Relaxed surfaces of MnReHf4Ir2 (R-3m)

Miller indices refer to the conventional cell with roughly a = 4.6 Å, c = 22.4 Å. A slab's termination, or an adsorbate's site, needn't be the most stable one. Unless it was free, the lattice is the bulk crystal's, which may come from another functional.

A (10-11) slab (24 Hf, 12 Ir, 6 Mn and 6 Re atoms), relaxed in r2SCAN:
48
Lattice="7.9176 0 0 2.6401 8.7546 0 0 0 26.697" pbc="T T F"
Mn 5.199 7.989 7.685
Hf 5.129 0.906 8.008
Hf 6.439 5.165 8.016
Ir 2.639 1.51 8.676
Ir 4.019 6.034 8.677
Hf 7.988 2.346 8.991
Hf 9.343 6.758 8.974
Re 6.671 7.539 9.348
Re 5.371 3.157 9.439
Hf 2.661 3.974 9.778
Hf 3.946 8.36 9.951
Ir 7.956 4.786 10.339
Ir 6.598 0.375 10.367
Hf 3.936 1.215 10.936
Hf 5.254 5.565 10.942
Mn 1.297 2.025 11.392
Mn 2.601 6.352 11.384
Hf 6.635 2.778 11.869
Hf 7.964 7.147 11.909
Ir 3.923 3.593 12.361
Ir 5.276 7.96 12.388
Hf 1.352 4.371 12.812
Hf 2.669 8.743 12.849
Re 5.279 0.796 13.349
Re 6.599 5.173 13.349
Hf 2.611 1.603 13.848
Hf 3.929 5.975 13.885
Ir 7.922 2.386 14.309
Ir 9.275 6.753 14.336
Hf 5.233 3.199 14.788
Hf 6.563 7.568 14.828
Mn 2.679 3.994 15.313
Mn 3.983 8.321 15.305
Hf 6.622 0.376 15.761
Hf 7.943 4.781 15.755
Ir 3.959 1.216 16.33
Ir 5.242 5.561 16.358
Hf 1.334 1.986 16.746
Hf 2.619 6.372 16.919
Re 6.527 2.808 17.349
Re 7.827 7.189 17.258
Hf 3.855 3.588 17.723
Hf 5.21 8 17.706
Ir 7.918 0.081 18.021
Ir 9.179 4.312 18.02
Hf 5.429 0.685 18.689
Hf 6.759 5.182 18.681
Mn 7.998 2.357 19.012

A (10-11) slab (12 Hf, 6 Ir, 3 Mn and 3 Re atoms), relaxed in r2SCAN with the first 10 atoms held:
24
Lattice="4.572 0 0 -2.286 7.5804 0 0 0 26.2143" pbc="T T F"
Hf 2.286 3.42 10.916
Mn 2.286 0.689 11.399
Hf 0 5.539 11.882
Ir 0 2.739 12.377
Hf 0 0.024 12.857
Re 2.286 4.824 13.349
Hf 2.286 2.044 13.84
Ir 0 6.91 14.32
Hf 0 4.109 14.815
Mn 0 1.379 15.298
Mn 0 2.75 7.668
Hf 2.286 4.594 7.949
Ir 2.286 2.039 8.588
Hf 0 6.98 8.977
Re 0 4.228 9.386
Hf 0 1.363 9.907
Ir 2.286 6.225 10.378
Hf 2.286 6.206 15.781
Ir 2.286 3.402 16.327
Hf 2.286 0.645 16.858
Re 0 5.373 17.27
Hf 0 2.677 17.691
Ir 2.286 7.573 17.948
Hf 2.286 4.907 18.633

A (0001) slab (8 Hf, 4 Ir, 2 Mn and 2 Re atoms), relaxed in r2SCAN with the first 6 atoms held:
16
Lattice="4.572 0 0 -2.286 3.9595 0 0 0 29.0206" pbc="T T F"
Hf 0 2.64 12.192
Ir 0 0 13.117
Hf 2.286 1.32 14.056
Mn 0 2.64 14.965
Hf 0 0 15.873
Ir 2.286 1.32 16.812
Mn 0 0 7.848
Hf 2.286 1.32 8.516
Ir 0 2.64 9.331
Hf 0 0 10.259
Re 2.286 1.32 11.24
Hf 0 2.64 17.75
Re 0 0 18.727
Hf 2.286 1.32 19.706
Ir 0 2.64 20.496
Hf 0 0 21.397

A (11-20) slab (20 Hf, 10 Ir, 5 Mn and 5 Re atoms), relaxed in r2SCAN:
40
Lattice="7.9176 0 0 -2.6401 7.4659 0 0 0 24.144" pbc="T T F"
Hf 2.638 0.925 7.485
Hf -0.011 2.799 7.49
Hf 5.288 4.666 7.49
Hf 2.64 6.541 7.485
Re 2.639 3.733 7.603
Mn 0 0 7.692
Ir 5.314 1.875 7.664
Ir -0.036 5.591 7.664
Re 3.959 0 9.789
Hf 6.621 0.943 9.777
Ir 1.302 1.853 9.795
Hf 3.975 2.814 9.768
Mn -1.32 3.733 9.799
Hf 1.302 4.652 9.768
Ir 3.975 5.613 9.795
Hf -1.343 6.523 9.777
Mn 0 0 12.072
Hf 2.623 0.923 12.072
Ir 5.295 1.876 12.072
Hf -0.025 2.797 12.072
Re 2.639 3.733 12.072
Hf 5.302 4.669 12.072
Ir -0.017 5.59 12.072
Hf 2.655 6.543 12.072
Ir 1.302 1.853 14.349
Mn -1.32 3.733 14.345
Ir 3.975 5.613 14.349
Re 3.959 0 14.355
Hf 6.621 0.943 14.367
Hf 3.975 2.814 14.376
Hf 1.302 4.652 14.376
Hf -1.343 6.523 14.367
Mn 0 0 16.452
Ir 5.314 1.875 16.48
Re 2.639 3.733 16.541
Ir -0.036 5.591 16.48
Hf 2.638 0.925 16.659
Hf -0.011 2.799 16.654
Hf 5.288 4.666 16.654
Hf 2.64 6.541 16.659

A (01-18) slab (20 Hf, 10 Ir, 5 Mn and 5 Re atoms), relaxed in r2SCAN:
40
Lattice="4.572 0 0 0 12.9308 0 0 0 24.186" pbc="T T F"
Hf 2.286 1.625 7.51
Hf 2.286 4.839 7.544
Hf 2.286 8.078 7.498
Hf 2.286 11.299 7.467
Re 0 0.003 7.632
Ir 0 3.245 7.71
Mn 0 6.452 7.706
Ir 0 9.671 7.661
Ir 2.286 0.013 9.833
Hf 0 1.62 9.811
Mn 2.286 3.224 9.82
Hf 0 4.836 9.794
Ir 2.286 6.445 9.796
Hf 0 8.061 9.776
Re 2.286 9.699 9.806
Hf 0 11.328 9.795
Hf 2.286 1.606 12.077
Ir 0 3.211 12.082
Hf 2.286 4.826 12.076
Re 0 6.462 12.093
Hf 2.286 8.098 12.11
Ir 0 9.713 12.104
Hf 2.286 11.318 12.109
Mn 0 12.927 12.093
Hf 0 1.596 14.391
Re 2.286 3.225 14.38
Hf 0 4.862 14.41
Ir 2.286 6.479 14.39
Hf 0 8.088 14.392
Mn 2.286 9.699 14.366
Hf 0 11.304 14.375
Ir 2.286 12.911 14.353
Ir 0 3.252 16.525
Mn 0 6.472 16.48
Ir 0 9.679 16.476
Hf 2.286 8.085 16.642
Re 0 12.921 16.554
Hf 2.286 1.625 16.719
Hf 2.286 4.845 16.688
Hf 2.286 11.299 16.676

A (01-15) slab (32 Hf, 16 Ir, 8 Mn and 8 Re atoms), relaxed in r2SCAN:
64
Lattice="4.572 0 0 0 19.9267 0 0 0 26.8658" pbc="T T F"
Mn 0 19.738 7.821
Hf 0 8.32 8.031
Hf 2.286 18.241 8.034
Ir 2.286 6.874 8.45
Ir 0 16.767 8.457
Hf 0 5.224 8.584
Hf 2.286 15.153 8.602
Re 2.286 3.677 9.061
Re 0 13.622 9.11
Hf 0 2.049 9.312
Hf 2.286 12.013 9.286
Ir 2.286 0.469 9.708
Ir 0 10.398 9.763
Hf 2.286 8.915 10.084
Hf 0 18.845 10.109
Mn 0 7.335 10.45
Mn 2.286 17.267 10.496
Hf 2.286 5.771 10.833
Hf 0 15.715 10.869
Ir 0 4.224 11.211
Ir 2.286 14.167 11.24
Hf 2.286 2.645 11.539
Hf 0 12.6 11.561
Re 0 1.069 11.944
Re 2.286 11.045 11.945
Hf 0 9.438 12.303
Hf 2.286 19.39 12.301
Ir 2.286 7.869 12.664
Ir 0 17.809 12.715
Hf 0 6.285 13.042
Hf 2.286 16.238 13.069
Mn 2.286 4.728 13.412
Mn 0 14.672 13.454
Hf 0 3.162 13.796
Hf 2.286 13.114 13.823
Ir 2.286 1.591 14.15
Ir 0 11.531 14.202
Hf 0 0.01 14.565
Hf 2.286 9.962 14.562
Re 0 8.355 14.921
Re 2.286 18.331 14.922
Hf 2.286 6.8 15.305
Hf 0 16.755 15.327
Ir 0 5.233 15.626
Ir 2.286 15.176 15.655
Hf 2.286 3.685 15.997
Hf 0 13.629 16.033
Mn 0 2.133 16.37
Mn 2.286 12.065 16.415
Hf 2.286 0.555 16.757
Hf 0 10.485 16.782
Ir 2.286 9.002 17.103
Ir 0 18.931 17.158
Hf 0 7.387 17.58
Hf 2.286 17.351 17.554
Re 2.286 5.778 17.756
Re 0 15.723 17.805
Hf 0 4.247 18.264
Hf 2.286 14.176 18.282
Ir 2.286 2.633 18.409
Ir 0 12.526 18.416
Hf 0 1.159 18.832
Hf 2.286 11.08 18.835
Mn 2.286 19.588 19.045

A (11-23) slab (40 Hf, 20 Ir, 10 Mn and 10 Re atoms), relaxed in r2SCAN:
80
Lattice="7.919 0 0 -2.6397 15.6136 0 0 0 25.929" pbc="T T F"
Hf 0.182 14.673 7.879
Mn 5.22 0.79 8.013
Hf 1.488 6.914 7.952
Hf 6.585 5.052 8.319
Ir 4.002 5.873 8.29
Hf 5.241 12.904 8.329
Ir 2.666 13.822 8.275
Re 1.258 4.346 8.675
Re -0.051 12.152 8.674
Hf 3.875 3.291 8.767
Hf 2.619 11.089 8.792
Ir 6.506 2.472 9.205
Ir 5.24 10.345 9.288
Hf 1.245 1.629 9.379
Hf -0.046 9.42 9.41
Mn 3.895 0.657 9.645
Mn 2.524 8.457 9.748
Hf 5.232 7.65 9.798
Hf 3.97 15.415 9.945
Ir -0.042 6.758 10.178
Ir -1.328 14.567 10.199
Hf 2.641 5.801 10.538
Hf 1.327 13.59 10.533
Re 5.296 4.908 10.781
Re 3.951 12.704 10.789
Hf -1.324 11.823 11.049
Hf -0.001 4.026 11.06
Ir 2.658 3.067 11.303
Ir 1.341 10.888 11.312
Hf 5.283 2.226 11.596
Hf 3.963 10.002 11.585
Mn 0.031 1.368 11.849
Mn -1.296 9.145 11.856
Hf 1.31 8.269 12.129
Hf 2.621 0.476 12.161
Ir 3.983 7.38 12.391
Ir 2.641 15.195 12.415
Hf 6.58 6.514 12.653
Hf 5.268 14.31 12.668
Re 1.32 5.577 12.965
Re 0 13.384 12.965
Hf 3.979 4.64 13.276
Hf 2.651 12.457 13.261
Ir 6.576 3.774 13.538
Ir 5.278 11.572 13.514
Hf 1.33 2.885 13.8
Hf 0.018 10.678 13.768
Mn 3.936 2.009 14.073
Mn 2.608 9.786 14.08
Hf 6.595 1.152 14.344
Hf 5.276 8.928 14.334
Ir 1.299 0.266 14.617
Ir -0.018 8.086 14.626
Hf 2.641 7.128 14.869
Hf 1.324 14.945 14.88
Re 5.263 6.246 15.148
Re 3.968 14.063 15.14
Hf -0.001 5.353 15.391
Hf -1.327 13.178 15.396
Ir 1.328 12.2 15.73
Ir 2.682 4.396 15.751
Hf 3.949 11.352 15.984
Hf 5.327 3.503 16.131
Mn 0.115 2.696 16.181
Mn -1.256 10.497 16.285
Hf 2.685 1.734 16.52
Ir 5.319 0.809 16.641
Hf 1.395 9.525 16.55
Ir 4.053 8.682 16.724
Hf 0.021 0.065 17.137
Hf -1.235 7.862 17.162
Re 1.381 6.808 17.254
Re 0.051 14.616 17.255
Ir 6.557 5.281 17.639
Hf 3.973 6.101 17.61
Hf 2.678 13.863 17.6
Ir 5.253 12.945 17.654
Mn 5.339 10.363 17.916
Hf 1.151 4.24 17.977
Hf -0.182 12.094 18.05
